Relaxed structures: Ccce AuSn4(010) on Fm-3m Cu(100)

2 cells of AuSn4(010) on 13 of Cu(100), with [10-1] along [015]; the film is strained by −1.2% and −1.5% in the plane and +1.7% along its normal. The learned potential PET-MAD placed the film on the substrate, for up to three pairs of terminations. DFT then relaxed up to 6 Å on each side of the interface, with the rest of the substrate held and the rest of the film rigid, and the same atoms of each slab alone.

The interface (8 Au, 91 Cu and 32 Sn atoms), relaxed in r2SCAN+rVV10:
131
Lattice="-7.5718 -5.0479 0 5.0479 -7.5718 0 0 0 35.84" pbc="T T F"
Cu -2.524 -10.097 6.741
Cu 0 -10.097 6.741
Cu -5.048 -7.573 6.741
Cu -2.524 -7.573 6.741
Cu 0 -7.573 6.741
Cu 2.524 -7.573 6.741
Cu -5.048 -5.049 6.741
Cu -2.524 -5.049 6.741
Cu 0 -5.049 6.741
Cu 2.524 -5.049 6.741
Cu -2.524 -2.525 6.741
Cu 0 -2.525 6.741
Cu 0 -0.001 6.741
Cu -1.263 -11.359 8.459
Cu -3.787 -8.835 8.459
Cu -1.263 -8.835 8.459
Cu 1.261 -8.835 8.459
Cu -6.31 -6.311 8.459
Cu -3.787 -6.311 8.459
Cu -1.263 -6.311 8.459
Cu 1.261 -6.311 8.459
Cu 3.785 -6.311 8.459
Cu -3.787 -3.787 8.459
Cu -1.263 -3.787 8.459
Cu 1.261 -3.787 8.459
Cu -1.263 -1.263 8.459
Cu -2.523 -10.095 10.236
Cu 0.001 -10.095 10.236
Cu -5.047 -7.571 10.236
Cu -2.523 -7.571 10.236
Cu 0.001 -7.571 10.236
Cu 2.525 -7.571 10.236
Cu -7.571 -5.047 10.236
Cu -5.047 -5.047 10.236
Cu -2.523 -5.047 10.236
Cu 0.001 -5.047 10.236
Cu 2.525 -5.047 10.236
Cu -2.523 -2.523 10.236
Cu 0.001 -2.523 10.236
Cu -1.262 -11.358 11.99
Cu -3.786 -8.834 11.99
Cu -1.262 -8.834 11.99
Cu 1.262 -8.834 11.99
Cu -6.31 -6.31 11.99
Cu -3.786 -6.31 11.99
Cu -1.262 -6.31 11.99
Cu 1.262 -6.31 11.99
Cu 3.786 -6.31 11.99
Cu -3.786 -3.786 11.99
Cu -1.262 -3.786 11.99
Cu 1.262 -3.786 11.99
Cu -1.262 -1.262 11.99
Cu -2.536 -7.563 13.747
Cu -2.526 -10.12 13.752
Cu 0.016 -10.101 13.764
Cu -5.067 -7.573 13.772
Cu 0.009 -7.56 13.761
Cu 2.531 -7.583 13.764
Cu 2.518 -5.061 13.753
Cu -5.059 -5.041 13.766
Cu -2.527 -5.025 13.754
Cu -0.015 -5.039 13.757
Cu -2.518 -2.519 13.774
Cu -0.019 -2.52 13.781
Cu -0.005 -0.015 13.777
Cu -1.26 -11.367 15.539
Cu -3.794 -8.867 15.478
Cu -1.264 -8.838 15.459
Cu 1.284 -8.824 15.543
Cu -3.793 -6.275 15.503
Cu -1.288 -6.276 15.502
Cu 1.274 -6.301 15.525
Cu 1.219 -3.812 15.525
Cu -6.324 -6.316 15.558
Cu 3.776 -6.345 15.551
Cu -3.78 -3.78 15.558
Cu -1.29 -3.768 15.582
Cu -1.271 -1.263 15.598
Cu -2.53 -10.097 17.247
Cu -5.01 -7.617 17.18
Cu -2.534 -7.593 17.211
Cu -0.044 -7.535 17.188
Cu -0.002 -10.047 17.275
Cu -0.039 -5.075 17.324
Cu 2.499 -5.051 17.315
Cu 2.502 -7.56 17.42
Cu -7.558 -5.064 17.352
Cu -5.05 -5.028 17.351
Cu -2.556 -5.039 17.376
Cu -0.015 -2.565 17.384
Cu -2.544 -2.506 17.393
Sn -3.703 -8.905 19.416
Sn -5.936 -6.721 19.387
Sn -1.24 -10.843 19.487
Sn 0.619 -8.437 19.492
Sn -1.693 -6.546 19.489
Au 2.124 -6.069 19.75
Sn 4.132 -7.861 19.826
Au -3.999 -4.932 19.835
Sn 0.177 -4.159 19.792
Sn -2.398 -2.828 20.15
Sn -1.019 -9.76 22.618
Sn -3.906 -8.273 22.59
Sn -1.262 -6.466 22.637
Sn 2.038 -6.109 22.604
Sn -4.21 -4.92 22.651
Sn 0.349 -3.517 22.775
Sn -0.01 -0.127 22.776
Sn -2.575 -1.858 22.922
Au -3.233 -10.496 24.378
Au 0.554 -7.974 24.371
Au -5.756 -6.712 24.371
Au -1.971 -4.186 24.378
Sn -0.085 -5.664 25.93
Sn -6.395 -4.402 25.93
Sn 2.448 -3.974 25.923
Sn -3.862 -2.712 25.923
Sn -1.76 -8.603 25.977
Sn 2.871 -7.35 25.965
Sn -3.439 -6.088 25.965
Sn -0.498 -2.293 25.977
Sn -1.134 -9.435 28.777
Sn -4.701 -8.813 28.814
Sn 2.26 -6.517 28.763
Sn -0.487 -5.877 28.832
Sn -4.05 -5.255 28.763
Sn -6.797 -4.615 28.832
Sn 0.128 -3.126 28.777
Sn -3.439 -2.503 28.814
Au -2.596 -7.345 29.319
Au -1.334 -1.035 29.319

The strained slab of Ccce AuSn4(010) alone (8 Au and 32 Sn atoms), relaxed in r2SCAN+rVV10:
40
Lattice="-7.5718 -5.0479 0 5.0479 -7.5718 0 0 0 23.04" pbc="T T F"
Au 1.143 -4.842 6.586
Au -5.167 -3.58 6.586
Sn -4.292 -8.447 7.029
Sn -0.993 -6.284 7.034
Sn -7.303 -5.022 7.034
Sn -3.03 -2.137 7.029
Sn -1.545 -9.039 7.168
Sn 2.569 -6.955 7.165
Sn -3.74 -5.693 7.165
Sn -0.283 -2.729 7.168
Sn -0.959 -9.902 9.995
Sn -3.898 -8.2 9.976
Sn -1.396 -6.531 9.98
Sn 1.972 -6.091 9.992
Sn -4.337 -4.829 9.992
Sn 0.303 -3.592 9.995
Sn -2.636 -1.89 9.976
Sn -0.134 -0.221 9.98
Au -3.28 -10.519 11.527
Au 0.507 -7.997 11.52
Au -5.803 -6.735 11.52
Au -2.018 -4.21 11.527
Sn -1.808 -8.626 13.126
Sn 2.824 -7.373 13.114
Sn -3.486 -6.111 13.114
Sn -0.132 -5.688 13.079
Sn -6.442 -4.426 13.079
Sn 2.401 -3.997 13.071
Sn -3.909 -2.735 13.071
Sn -0.546 -2.317 13.126
Sn -1.181 -9.459 15.926
Sn 2.213 -6.54 15.911
Sn -4.097 -5.279 15.911
Sn 0.081 -3.149 15.926
Sn -4.748 -8.837 15.962
Sn -0.534 -5.9 15.981
Sn -6.844 -4.638 15.981
Sn -3.486 -2.527 15.962
Au -2.643 -7.368 16.468
Au -1.381 -1.058 16.468
